Relaxed structures: Pm-3m HfIr3(100) on P-4m2 CdZnTe2(001) [zincblende (100)]

5 cells of HfIr3(100) on 4 of CdZnTe2(001), with [02-1] along [010]; the film is strained by +0.9% and +0.9% in the plane and −0.7% along its normal. The learned potential PET-MAD placed the film on the substrate, for up to three pairs of terminations. DFT then relaxed up to 6 Å on each side of the interface, with the rest of the substrate held and the rest of the film rigid, and the same atoms of each slab alone.

The strained slab of Pm-3m HfIr3(100) alone (15 Hf and 45 Ir atoms), relaxed in r2SCAN+rVV10:
60
Lattice="0 8.861 0 -8.861 0 0 0 0 23.04" pbc="T T F"
Ir -5.021 0.673 6.71
Ir -7.679 1.561 6.71
Ir -1.476 2.445 6.71
Ir -4.135 3.333 6.71
Ir -6.793 4.218 6.71
Ir -0.591 5.105 6.71
Ir -3.248 5.99 6.71
Ir -5.907 6.878 6.71
Ir -8.565 7.762 6.71
Ir -2.363 8.65 6.71
Ir -3.249 1.56 8.543
Ir -8.565 3.333 8.543
Ir -5.021 5.105 8.543
Ir -1.476 6.877 8.543
Ir -6.793 8.649 8.543
Hf -0.591 0.674 8.571
Hf -5.907 2.447 8.571
Hf -2.363 4.219 8.571
Hf -7.679 5.991 8.571
Hf -4.135 7.763 8.571
Ir -5.021 0.675 10.527
Ir -7.68 1.561 10.527
Ir -1.477 2.447 10.527
Ir -4.135 3.333 10.527
Ir -6.794 4.219 10.527
Ir -0.591 5.105 10.527
Ir -3.249 5.991 10.527
Ir -5.907 6.877 10.527
Ir -8.566 7.764 10.527
Ir -2.363 8.649 10.527
Hf -0.593 0.676 12.432
Hf -5.91 2.448 12.432
Hf -2.365 4.221 12.432
Hf -7.682 5.993 12.432
Hf -4.138 7.765 12.432
Ir -3.248 1.56 12.477
Ir -8.565 3.332 12.477
Ir -5.02 5.105 12.477
Ir -1.476 6.877 12.477
Ir -6.793 8.649 12.477
Ir -5.016 0.674 14.437
Ir -7.677 1.56 14.436
Ir -1.472 2.446 14.437
Ir -4.133 3.332 14.436
Ir -6.788 4.218 14.437
Ir -0.589 5.104 14.436
Ir -3.244 5.99 14.437
Ir -5.905 6.876 14.436
Ir -8.561 7.763 14.437
Ir -2.361 8.648 14.436
Hf -0.591 0.675 16.33
Ir -3.245 1.557 16.328
Hf -5.908 2.447 16.33
Ir -8.561 3.329 16.328
Hf -2.364 4.219 16.33
Ir -5.017 5.102 16.328
Hf -7.68 5.991 16.33
Ir -1.472 6.874 16.328
Hf -4.136 7.763 16.33
Ir -6.789 8.646 16.328

The interface (16 Cd, 15 Hf, 45 Ir, 32 Te and 16 Zn atoms), relaxed in r2SCAN+rVV10:
124
Lattice="0 8.861 0 -8.861 0 0 0 0 48" pbc="T T F"
Te -2.208 0.237 6.698
Zn -6.643 2.222 6.693
Te -2.206 4.206 6.694
Te -6.639 4.668 6.698
Zn -2.213 6.652 6.693
Te -6.636 8.637 6.694
Cd -8.853 4.429 8.479
Cd -4.42 4.427 8.476
Cd -8.851 8.857 8.476
Cd -4.422 8.859 8.479
Te -8.853 2.212 10.22
Te -4.438 2.214 10.221
Te -4.422 6.643 10.22
Te -0.008 6.645 10.221
Zn -6.646 2.215 11.67
Zn -2.215 2.215 11.67
Zn -6.646 6.646 11.67
Zn -2.215 6.646 11.67
Te -6.646 0 13.133
Te -2.215 0 13.133
Te -6.646 4.431 13.133
Te -2.215 4.431 13.133
Cd -4.431 0 14.86
Cd 0 0 14.86
Cd -4.431 4.431 14.86
Cd 0 4.431 14.86
Te -4.431 2.215 16.588
Te 0 2.215 16.588
Te -4.431 6.646 16.588
Te 0 6.646 16.588
Zn -6.646 2.215 18.051
Zn -2.215 2.215 18.051
Zn -6.646 6.646 18.051
Zn -2.215 6.646 18.051
Te -6.646 0 19.514
Te -2.215 0 19.514
Te -6.646 4.431 19.514
Te -2.215 4.431 19.514
Cd -4.431 0 21.241
Cd 0 0 21.241
Cd -4.431 4.431 21.241
Cd 0 4.431 21.241
Te -4.431 2.215 22.968
Te 0 2.215 22.968
Te -4.431 6.646 22.968
Te 0 6.646 22.968
Zn -6.646 2.215 24.431
Zn -2.215 2.215 24.431
Zn -6.646 6.646 24.431
Zn -2.215 6.646 24.431
Te -2.193 4.437 25.826
Te -6.643 0.022 25.923
Te -2.183 8.854 25.882
Te -6.777 4.419 26.005
Cd -4.463 4.147 27.512
Cd -4.386 8.58 27.637
Cd -0.042 0.51 27.662
Cd -0.176 4.548 27.87
Te -3.336 1.983 29.146
Te -3.446 6.126 29.348
Te -8.621 7.056 29.277
Te -7.079 1.946 29.689
Zn -0.921 2.944 29.761
Zn -5.742 7.592 29.762
Ir -2.632 2.055 31.648
Ir -8.044 3.728 31.601
Ir -6.256 0.279 31.676
Hf -5.271 2.994 31.697
Hf -1.854 4.737 31.721
Ir -4.54 5.636 31.662
Ir -0.94 7.352 31.653
Hf -3.572 8.297 31.67
Hf -0.084 1.058 31.781
Hf -7.184 6.402 31.761
Ir -1.84 0.257 33.609
Ir -4.47 1.173 33.55
Ir -7.127 2.057 33.568
Ir -0.934 2.921 33.581
Ir -3.586 3.834 33.573
Ir -6.252 4.683 33.582
Ir -0.062 5.54 33.576
Ir -2.715 6.488 33.56
Ir -5.366 7.386 33.568
Ir -8.022 8.223 33.595
Ir -6.259 0.273 35.55
Hf -0.05 1.161 35.557
Ir -2.708 2.043 35.56
Hf -5.364 2.924 35.553
Ir -8.024 3.814 35.566
Hf -1.825 4.699 35.559
Ir -4.481 5.585 35.562
Hf -7.134 6.466 35.556
Ir -0.936 7.35 35.564
Hf -3.604 8.245 35.557
Ir -1.824 0.269 37.484
Ir -4.482 1.157 37.485
Ir -7.141 2.041 37.484
Ir -0.938 2.929 37.485
Ir -3.597 3.814 37.484
Ir -6.254 4.701 37.485
Ir -0.052 5.586 37.484
Ir -2.71 6.473 37.485
Ir -5.369 7.358 37.484
Ir -8.027 8.245 37.485
Hf -0.052 1.159 39.418
Hf -5.368 2.931 39.418
Hf -1.824 4.703 39.418
Hf -7.141 6.476 39.418
Hf -3.596 8.248 39.418
Ir -6.256 0.27 39.463
Ir -2.711 2.042 39.463
Ir -8.028 3.814 39.463
Ir -4.484 5.586 39.463
Ir -0.939 7.359 39.463
Ir -1.82 0.267 41.284
Ir -4.482 1.154 41.284
Ir -7.137 2.039 41.284
Ir -0.938 2.926 41.284
Ir -3.592 3.811 41.284
Ir -6.254 4.698 41.284
Ir -0.048 5.584 41.284
Ir -2.71 6.471 41.284
Ir -5.364 7.356 41.284
Ir -8.026 8.243 41.284

The strained slab of Pm-3m HfIr3(100) alone (15 Hf and 45 Ir atoms), relaxed in r2SCAN+rVV10:
60
Lattice="0 8.861 0 -8.861 0 0 0 0 23.04" pbc="T T F"
Ir -6.233 0.276 6.771
Hf -0.031 1.163 6.76
Ir -2.688 2.049 6.771
Hf -5.348 2.936 6.76
Ir -8.005 3.821 6.771
Hf -1.803 4.708 6.76
Ir -4.46 5.593 6.771
Hf -7.12 6.48 6.76
Ir -0.916 7.365 6.771
Hf -3.575 8.252 6.76
Ir -1.802 0.277 8.626
Ir -4.461 1.163 8.626
Ir -7.119 2.049 8.626
Ir -0.916 2.935 8.626
Ir -3.575 3.821 8.626
Ir -6.233 4.707 8.626
Ir -0.03 5.593 8.626
Ir -2.688 6.479 8.626
Ir -5.347 7.365 8.626
Ir -8.005 8.252 8.626
Ir -6.233 0.277 10.597
Hf -0.03 1.163 10.604
Ir -2.688 2.049 10.597
Hf -5.347 2.935 10.604
Ir -8.005 3.821 10.597
Hf -1.803 4.707 10.604
Ir -4.461 5.593 10.597
Hf -7.119 6.48 10.604
Ir -0.916 7.365 10.597
Hf -3.575 8.252 10.604
Ir -1.803 0.276 12.529
Ir -4.46 1.164 12.53
Ir -7.119 2.048 12.529
Ir -0.916 2.936 12.53
Ir -3.575 3.82 12.529
Ir -6.233 4.708 12.53
Ir -0.03 5.593 12.529
Ir -2.688 6.48 12.53
Ir -5.347 7.365 12.529
Ir -8.005 8.252 12.53
Ir -6.234 0.277 14.508
Hf -0.03 1.166 14.463
Ir -2.69 2.049 14.508
Hf -5.347 2.938 14.463
Ir -8.006 3.821 14.508
Hf -1.802 4.71 14.463
Ir -4.462 5.593 14.508
Hf -7.119 6.482 14.463
Ir -0.917 7.365 14.508
Hf -3.575 8.255 14.463
Ir -1.798 0.274 16.329
Ir -4.46 1.161 16.329
Ir -7.115 2.046 16.329
Ir -0.916 2.933 16.329
Ir -3.571 3.818 16.329
Ir -6.232 4.705 16.329
Ir -0.026 5.591 16.329
Ir -2.688 6.477 16.329
Ir -5.343 7.363 16.329
Ir -8.005 8.25 16.329
